Relaxed structures from a DFT study of an adlayer of BH on Mo(321)

They can include metastable forms and reference structures, such as a clean host or a free molecule. Learned potentials proposed many of the starting structures, and made any amorphous part.

A slab (B25H25Mo66), relaxed in rev-vdW-DF2 with the first 30 atoms held:
116
Lattice="9.9571 0 0 -1.9914 11.1768 0 0 0 25" pbc="T T F"
Mo 0 0 6
Mo 7.966 1.863 6
Mo 5.974 3.726 6
Mo 3.983 5.588 6
Mo 1.991 7.451 6
Mo 0 9.314 6
Mo 2.987 0.532 6.841
Mo 0.996 2.395 6.841
Mo 8.961 4.258 6.841
Mo 6.97 6.121 6.841
Mo 4.978 7.983 6.841
Mo 2.987 9.846 6.841
Mo 5.974 1.065 7.683
Mo 3.983 2.927 7.683
Mo 1.991 4.79 7.683
Mo 0 6.653 7.683
Mo 7.966 8.516 7.683
Mo 5.974 10.379 7.683
Mo 8.961 1.597 8.525
Mo 6.97 3.46 8.525
Mo 4.978 5.322 8.525
Mo 2.987 7.185 8.525
Mo 0.996 9.048 8.525
Mo -0.996 10.911 8.525
Mo 3.983 0.266 9.366
Mo 1.991 2.129 9.366
Mo 0 3.992 9.366
Mo 7.966 5.854 9.366
Mo 5.974 7.717 9.366
Mo 3.983 9.58 9.366
Mo 2.995 4.535 10.133
Mo 6.954 0.787 10.239
Mo 4.998 2.632 10.163
Mo 1.013 6.421 10.217
Mo -0.993 8.283 10.232
Mo 6.955 10.126 10.245
Mo -0.02 1.276 11.019
Mo 7.973 3.179 10.992
Mo 6.025 5.074 11.003
Mo 4.03 6.932 11.067
Mo 2.025 8.78 11.111
Mo 0.011 10.607 11.086
Mo 2.949 1.813 11.8
Mo 0.993 3.721 11.814
Mo -0.934 5.666 11.855
Mo 6.988 7.495 11.926
Mo 4.982 9.294 11.943
Mo 5.019 0.015 11.967
Mo 4.03 4.115 12.492
Mo 2.19 5.937 12.748
Mo 6.085 2.411 12.831
Mo 0.215 7.834 12.882
Mo 8.085 9.75 12.898
Mo 7.994 0.504 12.997
Mo 8.975 3.043 13.29
Mo 0.867 1.171 13.527
Mo 7.022 4.798 13.502
Mo 5.014 6.448 13.741
Mo 3.015 8.514 13.748
Mo 0.935 10.403 13.714
Mo 3.763 1.863 14.33
Mo 1.788 3.515 14.415
Mo -0.115 5.303 14.367
Mo 7.8 7.2 14.438
Mo 5.705 9.169 14.441
B 5.081 3.959 14.452
B 3.531 4.948 14.545
Mo 5.581 0.069 14.618
B 1.496 6.919 14.656
B -0.678 8.897 14.653
B 7.207 10.9 14.826
B 7.182 1.713 14.87
B 3.188 6.639 14.929
B 8.912 1.442 14.996
B -0.994 10.553 15.011
B 1.033 8.54 15.06
B 2.168 0.638 15.225
B 6.791 3.396 15.303
H 4.601 3.135 15.353
B 2.183 9.783 15.505
B -0.134 3.018 15.617
B 8.313 4.236 15.595
H 2.889 4.484 15.563
H 0.934 6.234 15.611
B 5.867 7.29 15.624
H -1.29 8.311 15.639
B 3.875 9.309 15.747
H 6.623 10.115 15.71
H 6.71 0.878 15.76
H 9.139 0.57 15.908
B 8.132 2.554 16.13
B 4.548 6.335 16.106
H 7.064 6.776 16.08
B 8.675 5.831 16.197
H 0.756 8.286 16.219
H -1.196 10.336 16.195
B 2.624 1.877 16.334
H 6.07 3.545 16.269
H 3.303 6.734 16.287
H 1.892 0.808 16.511
B 4.452 1.344 16.522
B 1.407 3.146 16.621
B 5.165 8.48 16.601
H 7.941 4.895 16.736
H 3.844 8.531 16.825
H 1.757 10.106 16.757
B 2.887 10.792 16.758
H 4.649 5.425 16.884
H 0.278 2.626 16.96
H 5.177 2.111 17.102
H -0.823 6.314 17.199
H 7.979 2.244 17.281
H 3.373 1.527 17.362
H 1.56 4.035 17.42
H 5.64 8.835 17.645
H 3.4 10.532 17.813

A slab (B25H25Mo66), relaxed in rev-vdW-DF2 with the first 30 atoms held:
116
Lattice="9.9571 0 0 -1.9914 11.1768 0 0 0 25" pbc="T T F"
Mo 0 0 6
Mo 7.966 1.863 6
Mo 5.974 3.726 6
Mo 3.983 5.588 6
Mo 1.991 7.451 6
Mo 0 9.314 6
Mo 2.987 0.532 6.841
Mo 0.996 2.395 6.841
Mo 8.961 4.258 6.841
Mo 6.97 6.121 6.841
Mo 4.978 7.983 6.841
Mo 2.987 9.846 6.841
Mo 5.974 1.065 7.683
Mo 3.983 2.927 7.683
Mo 1.991 4.79 7.683
Mo 0 6.653 7.683
Mo 7.966 8.516 7.683
Mo 5.974 10.379 7.683
Mo 8.961 1.597 8.525
Mo 6.97 3.46 8.525
Mo 4.978 5.322 8.525
Mo 2.987 7.185 8.525
Mo 0.996 9.048 8.525
Mo -0.996 10.911 8.525
Mo 3.983 0.266 9.366
Mo 1.991 2.129 9.366
Mo 0 3.992 9.366
Mo 7.966 5.854 9.366
Mo 5.974 7.717 9.366
Mo 3.983 9.58 9.366
Mo 6.963 0.797 10.176
Mo 4.975 2.67 10.15
Mo 2.972 4.545 10.188
Mo 0.995 6.396 10.198
Mo -1.014 8.256 10.226
Mo 6.97 10.078 10.214
Mo 0.019 1.31 10.97
Mo 7.997 3.198 11.017
Mo 6 5.091 11.044
Mo 0.028 10.602 11.033
Mo 4.008 6.931 11.093
Mo 2.018 8.789 11.077
Mo 3.035 1.851 11.836
Mo 4.988 0.013 11.927
Mo 1.025 3.745 11.902
Mo -0.952 5.559 11.894
Mo 5.024 9.313 11.908
Mo 6.982 7.412 12.037
Mo 7.973 0.507 12.645
Mo 6.017 2.405 12.618
Mo 4.038 4.189 12.666
Mo 0.06 7.892 12.704
Mo 2.096 5.984 12.856
Mo 8.048 9.803 12.878
Mo 1.059 1.091 13.315
Mo 9.027 2.747 13.574
Mo 7.087 4.677 13.615
Mo 2.996 8.614 13.581
Mo 4.939 6.583 13.804
Mo 0.954 10.446 13.844
Mo 3.915 1.908 14.416
Mo 5.895 0.171 14.524
B 9.269 0.213 14.494
B 7.117 2.164 14.535
Mo -0.098 5.498 14.481
B 1.278 7.479 14.53
Mo 5.801 9.33 14.478
Mo 1.729 3.434 14.633
B 5.1 4.252 14.62
B -0.652 8.972 14.563
B 3.382 5.098 14.697
Mo 7.693 7.313 14.658
B 2.897 6.771 14.807
B -0.994 10.656 15.048
B 1.993 1.086 15.361
B 0.219 1.692 15.381
H 6.573 10.835 15.412
H 6.913 1.341 15.507
H 4.908 3.346 15.495
B 7.947 3.438 15.466
B 6.238 5.574 15.532
H 0.664 6.859 15.488
H -0.986 8.364 15.63
B 1.786 9.025 15.589
B 3.522 9.454 15.629
B -0.258 3.411 15.661
H 2.887 4.419 15.666
B 7.94 5.235 15.665
B 2.234 10.65 15.729
B 5.645 7.271 15.762
B 4.02 6.304 15.979
H 2.919 7.01 16.114
H -1.294 10.469 16.198
B 4.566 1.036 16.465
H -0.136 1.396 16.5
B 3.006 1.972 16.462
H 7.437 3.072 16.506
B 0.546 4.641 16.548
B 6.359 8.612 16.52
B 4.953 9.869 16.504
H 5.997 5.133 16.633
B -0.743 5.905 16.637
H 1.356 8.516 16.601
H 2.134 0.988 16.679
H 3.913 9.107 16.859
H -0.23 3.678 17.006
H 8.171 5.221 17.024
H 4.022 5.769 17.047
H 1.982 11.119 16.951
H 5.661 7.593 17.05
H 5.357 1.338 17.314
H 1.484 4.751 17.287
H 2.792 2.687 17.401
H -0.672 6.862 17.357
H 7.186 8.822 17.362
H 5.07 10.65 17.406

A slab (B25H25Mo66), relaxed in rev-vdW-DF2 with the first 30 atoms held:
116
Lattice="9.9571 0 0 -1.9914 11.1768 0 0 0 25" pbc="T T F"
Mo 0 0 6
Mo 7.966 1.863 6
Mo 5.974 3.726 6
Mo 3.983 5.588 6
Mo 1.991 7.451 6
Mo 0 9.314 6
Mo 2.987 0.532 6.841
Mo 0.996 2.395 6.841
Mo 8.961 4.258 6.841
Mo 6.97 6.121 6.841
Mo 4.978 7.983 6.841
Mo 2.987 9.846 6.841
Mo 5.974 1.065 7.683
Mo 3.983 2.927 7.683
Mo 1.991 4.79 7.683
Mo 0 6.653 7.683
Mo 7.966 8.516 7.683
Mo 5.974 10.379 7.683
Mo 8.961 1.597 8.525
Mo 6.97 3.46 8.525
Mo 4.978 5.322 8.525
Mo 2.987 7.185 8.525
Mo 0.996 9.048 8.525
Mo -0.996 10.911 8.525
Mo 3.983 0.266 9.366
Mo 1.991 2.129 9.366
Mo 0 3.992 9.366
Mo 7.966 5.854 9.366
Mo 5.974 7.717 9.366
Mo 3.983 9.58 9.366
Mo 6.972 0.809 10.194
Mo 4.979 2.662 10.156
Mo 2.967 4.541 10.178
Mo 1.006 6.387 10.2
Mo -1.025 8.26 10.203
Mo 6.967 10.09 10.23
Mo 0.03 1.301 11.018
Mo 8.012 3.194 11.021
Mo 6.003 5.098 11.034
Mo 2.01 8.807 11.038
Mo 4.011 6.925 11.091
Mo 0.013 10.612 11.061
Mo 4.987 0.035 11.929
Mo 3.027 1.852 11.855
Mo 1.053 3.745 11.919
Mo -0.962 5.56 11.872
Mo 5.028 9.332 11.881
Mo 6.974 7.415 12.01
Mo 6.02 2.431 12.625
Mo 4.014 4.204 12.629
Mo 0.023 7.888 12.621
Mo 8.025 0.529 12.708
Mo 2.072 6.09 12.82
Mo 8.047 9.737 12.97
Mo 1.091 1.076 13.465
Mo 2.965 8.571 13.469
Mo 9.075 2.818 13.561
Mo 7.081 4.708 13.587
Mo 4.865 6.544 13.755
Mo 1.026 10.362 13.859
Mo 3.925 1.937 14.381
Mo 5.957 0.148 14.46
B 7.195 2.147 14.509
Mo -0.076 5.589 14.451
B 1.083 7.872 14.542
Mo 5.691 9.184 14.478
Mo 1.755 3.591 14.635
B 5.12 4.188 14.555
B 3.407 5.151 14.631
B -0.555 8.811 14.576
B 7.29 11.108 14.56
Mo 7.65 7.285 14.698
B -1.021 10.488 14.998
B 2.011 1.347 15.418
H 0.969 6.856 15.355
B 3.892 7.86 15.383
H 6.908 1.345 15.474
B 0.376 1.968 15.459
H 4.924 3.315 15.459
B 7.952 3.453 15.459
B 6.153 5.564 15.537
H 8.846 0.16 15.648
H -1.02 8.293 15.642
B -0.249 3.564 15.657
H 2.854 4.635 15.661
B 7.893 5.229 15.655
B 1.889 8.99 15.728
B 2.387 10.577 15.735
B 5.552 7.275 15.857
B 3.769 9.488 15.862
B 4.014 6.305 16.025
H 3.027 7.123 16.13
H -1.126 10.432 16.199
B 4.66 1 16.408
H -0.034 1.573 16.528
B 3.141 1.973 16.512
H 7.45 3.048 16.49
B 0.51 4.836 16.537
H 5.979 5.019 16.604
B -0.849 6.039 16.578
B 6.442 8.632 16.555
B 5.292 9.995 16.623
H 2.188 1.052 16.706
H 1.501 8.507 16.768
H 2.056 11.12 16.921
H -0.222 3.842 16.996
H 8.158 5.252 17.003
H 3.99 5.767 17.093
H 5.488 1.305 17.224
H 5.709 7.695 17.152
H 7.465 8.673 17.182
H 4.175 9.501 17.166
H 5.505 11.012 17.221
H 1.433 4.971 17.29
H -0.807 6.959 17.343
H 3.01 2.717 17.444

A slab (B26H26Mo66), relaxed in rev-vdW-DF2 with the first 30 atoms held:
118
Lattice="9.9571 0 0 -1.9914 11.1768 0 0 0 25" pbc="T T F"
Mo 0 0 6
Mo 7.966 1.863 6
Mo 5.974 3.726 6
Mo 3.983 5.588 6
Mo 1.991 7.451 6
Mo 0 9.314 6
Mo 2.987 0.532 6.841
Mo 0.996 2.395 6.841
Mo 8.961 4.258 6.841
Mo 6.97 6.121 6.841
Mo 4.978 7.983 6.841
Mo 2.987 9.846 6.841
Mo 5.974 1.065 7.683
Mo 3.983 2.927 7.683
Mo 1.991 4.79 7.683
Mo 0 6.653 7.683
Mo 7.966 8.516 7.683
Mo 5.974 10.379 7.683
Mo 8.961 1.597 8.525
Mo 6.97 3.46 8.525
Mo 4.978 5.322 8.525
Mo 2.987 7.185 8.525
Mo 0.996 9.048 8.525
Mo -0.996 10.911 8.525
Mo 3.983 0.266 9.366
Mo 1.991 2.129 9.366
Mo 0 3.992 9.366
Mo 7.966 5.854 9.366
Mo 5.974 7.717 9.366
Mo 3.983 9.58 9.366
Mo 6.938 0.802 10.164
Mo 4.992 2.66 10.161
Mo 2.973 4.56 10.176
Mo 1.004 6.395 10.235
Mo -1.003 8.248 10.235
Mo 6.967 10.072 10.18
Mo -0.014 1.333 10.939
Mo 0.025 10.606 10.996
Mo 7.99 3.219 11.067
Mo 6.02 5.095 11.068
Mo 4.011 6.91 11.133
Mo 2.014 8.776 11.104
Mo 3.037 1.865 11.786
Mo -0.933 5.583 11.916
Mo 4.973 9.254 11.916
Mo 0.993 3.746 11.951
Mo 6.98 7.458 11.967
Mo 3.053 11.169 11.957
Mo 7.956 0.441 12.555
Mo 4.053 4.135 12.621
Mo 6.063 2.467 12.719
Mo 0.109 7.888 12.807
Mo 8.016 9.847 12.782
Mo 2.131 5.968 12.867
Mo 0.974 1.143 13.242
Mo 0.839 10.52 13.564
Mo 8.863 2.663 13.745
Mo 7.103 4.879 13.715
Mo 2.951 8.742 13.785
Mo 4.994 6.475 14.054
Mo 4.013 1.63 14.275
B 9.13 0.326 14.44
Mo 7.809 7.401 14.408
B 1.328 7.174 14.515
Mo 5.807 9.431 14.525
Mo 1.806 3.345 14.586
B 5.157 4.037 14.597
B 3.439 4.946 14.556
Mo -0.118 5.317 14.579
B -0.704 9.097 14.557
B 6.834 2.931 14.808
Mo 6.473 0.708 14.872
B 2.931 6.705 14.884
B 1.015 8.803 15.011
B -1.044 10.765 14.951
B 2.504 10.673 15.138
B 1.961 1.06 15.258
B 0.172 1.649 15.405
H 6.816 10.719 15.407
B 8.149 3.897 15.511
H 0.639 6.72 15.53
B 4.232 8.032 15.454
H 3.003 4.398 15.604
H -1.144 8.448 15.581
B 3.907 9.792 15.566
B -0.151 3.347 15.719
H 4.981 3.674 15.741
B 6.522 6.087 15.759
B 6.08 7.728 15.845
H 6.548 2.24 15.874
B 8.156 5.657 15.887
H -1.242 10.473 16.101
H 2.554 6.497 16.221
H 0.938 8.803 16.225
B 4.506 0.806 16.334
B 3.058 1.827 16.322
B 3.826 6.596 16.357
H 2.012 10.752 16.428
H -0.052 1.302 16.543
H 2.203 0.857 16.567
B 5.171 10.285 16.634
H 7.849 3.725 16.677
B 0.691 4.506 16.67
H 7.282 0.342 16.796
H 6.23 5.55 16.799
B -0.311 5.904 16.826
H 3.879 7.825 16.792
B 6.42 9.177 16.83
H 4.043 9.822 17.041
H -0.065 3.523 17.086
H 2.919 2.581 17.242
H 1.741 4.433 17.246
H 8.44 5.631 17.248
H 4.2 5.839 17.188
H 6.034 7.957 17.195
H 5.168 0.928 17.328
H 7.508 9.317 17.319
H -0.019 6.934 17.379

A slab (B26H26Mo66), relaxed in rev-vdW-DF2 with the first 30 atoms held:
118
Lattice="9.9571 0 0 -1.9914 11.1768 0 0 0 25" pbc="T T F"
Mo 0 0 6
Mo 7.966 1.863 6
Mo 5.974 3.726 6
Mo 3.983 5.588 6
Mo 1.991 7.451 6
Mo 0 9.314 6
Mo 2.987 0.532 6.841
Mo 0.996 2.395 6.841
Mo 8.961 4.258 6.841
Mo 6.97 6.121 6.841
Mo 4.978 7.983 6.841
Mo 2.987 9.846 6.841
Mo 5.974 1.065 7.683
Mo 3.983 2.927 7.683
Mo 1.991 4.79 7.683
Mo 0 6.653 7.683
Mo 7.966 8.516 7.683
Mo 5.974 10.379 7.683
Mo 8.961 1.597 8.525
Mo 6.97 3.46 8.525
Mo 4.978 5.322 8.525
Mo 2.987 7.185 8.525
Mo 0.996 9.048 8.525
Mo -0.996 10.911 8.525
Mo 3.983 0.266 9.366
Mo 1.991 2.129 9.366
Mo 0 3.992 9.366
Mo 7.966 5.854 9.366
Mo 5.974 7.717 9.366
Mo 3.983 9.58 9.366
Mo 3.001 4.535 10.142
Mo 6.953 0.785 10.237
Mo 4.995 2.638 10.165
Mo 1.011 6.42 10.206
Mo -0.993 8.28 10.229
Mo 6.95 10.121 10.243
Mo -0.025 1.273 11.016
Mo 7.972 3.179 10.992
Mo 6.022 5.074 11.01
Mo 4.028 6.931 11.061
Mo 2.026 8.778 11.105
Mo 0.006 10.609 11.079
Mo 2.947 1.823 11.796
Mo 0.993 3.723 11.809
Mo -0.933 5.657 11.861
Mo 6.994 7.485 11.912
Mo 5.012 0.017 11.96
Mo 4.992 9.29 11.969
Mo 4.042 4.127 12.521
Mo 6.086 2.404 12.816
Mo 2.211 5.936 12.769
Mo 0.195 7.842 12.853
Mo 8.068 9.745 12.893
Mo 7.984 0.496 13
Mo 8.978 3.046 13.294
Mo 0.856 1.167 13.516
Mo 7.021 4.798 13.516
Mo 5.06 6.487 13.737
Mo 3.015 8.534 13.726
Mo 0.92 10.407 13.701
Mo 3.759 1.855 14.321
Mo 1.79 3.52 14.395
Mo -0.129 5.307 14.363
B 5.084 3.932 14.472
Mo 7.806 7.202 14.487
Mo 5.708 9.126 14.482
Mo 5.57 0.069 14.61
B 3.571 4.958 14.62
B 1.461 6.938 14.613
B -0.677 8.902 14.62
B 7.194 10.883 14.827
B 7.169 1.7 14.874
B 3.147 6.651 14.87
B 8.898 1.424 14.991
B 1.017 8.548 15.042
B -1.003 10.55 15.008
B 2.151 0.639 15.216
B 6.785 3.392 15.316
H 4.609 3.085 15.362
B 2.149 9.802 15.491
B -0.147 3.022 15.595
B 8.311 4.211 15.575
H 2.856 4.436 15.571
H 0.974 6.265 15.578
H -1.292 8.342 15.627
B 3.821 9.299 15.74
H 6.621 10.1 15.731
H 6.696 0.865 15.764
H 9.134 0.56 15.906
B 5.839 7.186 15.874
B 4.393 6.114 15.964
B 8.121 2.535 16.124
H 3.266 6.762 16.213
H 0.742 8.3 16.203
H -1.191 10.324 16.193
B 2.608 1.882 16.319
H 6.065 3.552 16.285
B 8.634 5.806 16.28
H 1.873 0.818 16.502
B 4.432 1.35 16.518
B 1.398 3.162 16.597
B 5.127 8.611 16.604
B 7.451 7.053 16.661
H 1.716 10.126 16.74
B 2.851 10.801 16.748
H 7.939 4.848 16.769
H 3.791 8.532 16.808
H 0.261 2.647 16.931
H 4.427 5.339 16.885
H 6.311 6.563 17.016
H 5.16 2.109 17.104
H -0.409 5.953 17.062
H 7.983 2.234 17.279
H 3.349 1.549 17.355
H 1.554 4.032 17.416
H 7.75 7.807 17.55
H 5.525 8.998 17.668
H 3.357 10.536 17.805

A slab (B26H26Mo66), relaxed in rev-vdW-DF2 with the first 30 atoms held:
118
Lattice="9.9571 0 0 -1.9914 11.1768 0 0 0 25" pbc="T T F"
Mo 0 0 6
Mo 7.966 1.863 6
Mo 5.974 3.726 6
Mo 3.983 5.588 6
Mo 1.991 7.451 6
Mo 0 9.314 6
Mo 2.987 0.532 6.841
Mo 0.996 2.395 6.841
Mo 8.961 4.258 6.841
Mo 6.97 6.121 6.841
Mo 4.978 7.983 6.841
Mo 2.987 9.846 6.841
Mo 5.974 1.065 7.683
Mo 3.983 2.927 7.683
Mo 1.991 4.79 7.683
Mo 0 6.653 7.683
Mo 7.966 8.516 7.683
Mo 5.974 10.379 7.683
Mo 8.961 1.597 8.525
Mo 6.97 3.46 8.525
Mo 4.978 5.322 8.525
Mo 2.987 7.185 8.525
Mo 0.996 9.048 8.525
Mo -0.996 10.911 8.525
Mo 3.983 0.266 9.366
Mo 1.991 2.129 9.366
Mo 0 3.992 9.366
Mo 7.966 5.854 9.366
Mo 5.974 7.717 9.366
Mo 3.983 9.58 9.366
Mo 6.971 10.095 10.148
Mo 6.984 0.799 10.183
Mo 4.983 2.672 10.21
Mo 2.982 4.539 10.23
Mo 0.99 6.391 10.232
Mo -0.999 8.229 10.171
Mo 0.042 1.351 11.032
Mo 1.986 8.757 11.017
Mo 0.026 10.658 10.984
Mo 7.998 3.202 11.052
Mo 5.993 5.04 11.082
Mo 3.979 6.904 11.11
Mo 3.005 11.175 11.846
Mo 3.04 1.922 11.929
Mo 1.002 3.728 11.909
Mo -0.983 5.58 11.908
Mo 6.949 7.42 11.888
Mo 4.962 9.252 11.869
Mo 8.102 0.402 12.609
Mo 8.01 9.744 12.58
Mo 6.167 2.275 12.758
Mo 4.105 4.178 12.807
Mo 0.062 7.954 12.799
Mo 2.117 6.011 12.888
Mo 0.923 10.523 13.408
Mo 0.996 0.995 13.567
Mo 2.836 8.57 13.583
Mo 8.95 2.844 13.747
Mo 7.027 4.86 13.695
Mo 4.92 6.585 13.886
Mo 3.864 10.964 14.285
Mo -0.197 5.453 14.415
Mo 7.697 7.425 14.403
Mo 5.836 9.26 14.445
B 7.376 1.398 14.508
Mo 4.067 1.714 14.543
Mo 1.868 3.487 14.492
B 5.388 3.529 14.465
B -0.808 9.234 14.525
B 1.229 7.187 14.624
B 3.353 5.149 14.813
B 7.866 10.423 14.778
B 9.025 0.796 14.902
B 7.015 3.047 14.983
B 2.939 6.843 15.039
B 0.899 8.886 14.986
B 2.163 10.043 15.238
B 4.074 8.218 15.336
H 6.717 0.867 15.487
H -1.214 8.418 15.506
B 1.991 1.434 15.56
B 0.333 2.046 15.564
H 4.794 3.083 15.555
B -0.006 3.711 15.629
H 0.604 6.592 15.596
B 7.922 5.516 15.736
B 6.208 5.812 15.816
B 5.867 7.518 15.89
H -1.708 10.389 16.033
H 3.917 4.994 16.084
B 6.88 10.536 16.12
H 8.581 0.648 16.169
B 3.007 2.7 16.183
H 6.95 2.918 16.192
H 2.575 6.772 16.191
H 0.703 8.595 16.154
B 4.643 0.134 16.292
B 2.793 4.404 16.362
H 2.113 0.439 16.466
B 7.401 6.985 16.512
H 2.043 10.148 16.544
B -0.652 4.946 16.639
H 3.743 8.405 16.598
B 4.986 8.882 16.616
H 0.174 1.704 16.718
H 5.676 5.123 16.659
B 3.216 1.122 16.772
H -0.458 3.678 16.892
H 8.036 4.753 16.864
H 3.46 3.492 17.113
H 5.452 0.146 17.185
H 2.215 5.001 17.225
H 5.536 7.807 17.167
H 6.935 10.375 17.309
H -0.15 5.549 17.542
H 7.729 7.281 17.623
H 4.875 9.579 17.574
H 3.184 1.154 17.976

A slab (B26H26Mo66), relaxed in rev-vdW-DF2 with the first 30 atoms held:
118
Lattice="9.9571 0 0 -1.9914 11.1768 0 0 0 25" pbc="T T F"
Mo 0 0 6
Mo 7.966 1.863 6
Mo 5.974 3.726 6
Mo 3.983 5.588 6
Mo 1.991 7.451 6
Mo 0 9.314 6
Mo 2.987 0.532 6.841
Mo 0.996 2.395 6.841
Mo 8.961 4.258 6.841
Mo 6.97 6.121 6.841
Mo 4.978 7.983 6.841
Mo 2.987 9.846 6.841
Mo 5.974 1.065 7.683
Mo 3.983 2.927 7.683
Mo 1.991 4.79 7.683
Mo 0 6.653 7.683
Mo 7.966 8.516 7.683
Mo 5.974 10.379 7.683
Mo 8.961 1.597 8.525
Mo 6.97 3.46 8.525
Mo 4.978 5.322 8.525
Mo 2.987 7.185 8.525
Mo 0.996 9.048 8.525
Mo -0.996 10.911 8.525
Mo 3.983 0.266 9.366
Mo 1.991 2.129 9.366
Mo 0 3.992 9.366
Mo 7.966 5.854 9.366
Mo 5.974 7.717 9.366
Mo 3.983 9.58 9.366
Mo 4.978 2.659 10.138
Mo 6.963 0.796 10.187
Mo 2.967 4.553 10.174
Mo 1.001 6.392 10.203
Mo -1.014 8.259 10.211
Mo 6.966 10.086 10.226
Mo 0.019 1.319 10.975
Mo 7.998 3.211 11.027
Mo 6.008 5.101 11.039
Mo 0.035 10.598 11.039
Mo 4.018 6.937 11.129
Mo 2.035 8.786 11.084
Mo 3.027 1.833 11.815
Mo 4.998 0.011 11.942
Mo 1.019 3.76 11.917
Mo -0.956 5.562 11.903
Mo 6.971 7.429 11.999
Mo 5.039 9.312 11.952
Mo 6.007 2.447 12.62
Mo 4.015 4.173 12.585
Mo 7.984 0.537 12.657
Mo 0.051 7.91 12.656
Mo 2.114 6.041 12.854
Mo 8.048 9.805 12.898
Mo 1.063 1.083 13.312
Mo 9.035 2.768 13.585
Mo 3.006 8.594 13.62
Mo 7.082 4.703 13.675
Mo 0.957 10.387 13.925
Mo 4.981 6.434 14.052
Mo 3.877 1.838 14.363
Mo 5.916 0.229 14.473
B 9.267 0.192 14.506
B 7.125 2.224 14.525
B 5.044 4.073 14.505
B 3.363 4.973 14.546
Mo 0.005 5.523 14.489
Mo 7.78 7.256 14.454
B 1.039 7.933 14.613
B -0.633 8.921 14.596
Mo 5.75 9.395 14.624
Mo 1.727 3.391 14.659
B 2.854 6.696 14.835
B -1.018 10.634 15.046
B 1.97 1.049 15.369
B 0.206 1.664 15.386
H 6.86 1.447 15.499
H 4.937 3.329 15.497
B 7.954 3.484 15.506
H 0.614 7.016 15.456
B 4.181 7.934 15.47
H 6.531 10.922 15.451
H 2.961 4.392 15.604
H -1.096 8.351 15.629
B -0.252 3.399 15.671
B 8.051 5.301 15.701
B 6.413 5.852 15.713
B 6.043 7.576 15.823
B 1.814 9.111 15.762
B 3.71 9.597 15.823
B 2.326 10.692 15.751
H 2.421 6.484 16.097
H -1.321 10.435 16.193
B 3.726 6.454 16.274
B 4.579 1.107 16.445
B 2.988 1.948 16.441
H -0.148 1.397 16.512
B 0.636 4.573 16.55
H 7.464 3.109 16.554
H 2.153 0.946 16.687
B -0.552 5.872 16.676
H 6.12 5.364 16.778
H 3.892 7.637 16.791
H 1.527 8.585 16.814
B 6.345 8.946 16.892
B 5.119 10.102 16.869
H 4.065 0.011 16.974
H -0.204 3.674 17.015
H 8.305 5.268 17.048
H 3.967 5.671 17.133
H 5.395 1.483 17.235
H 5.943 7.709 17.184
H 3.978 9.599 17.219
H 7.184 0.038 17.311
H 1.594 4.602 17.27
H 2.77 2.686 17.359
H -0.471 6.86 17.352
H 7.444 9.055 17.365
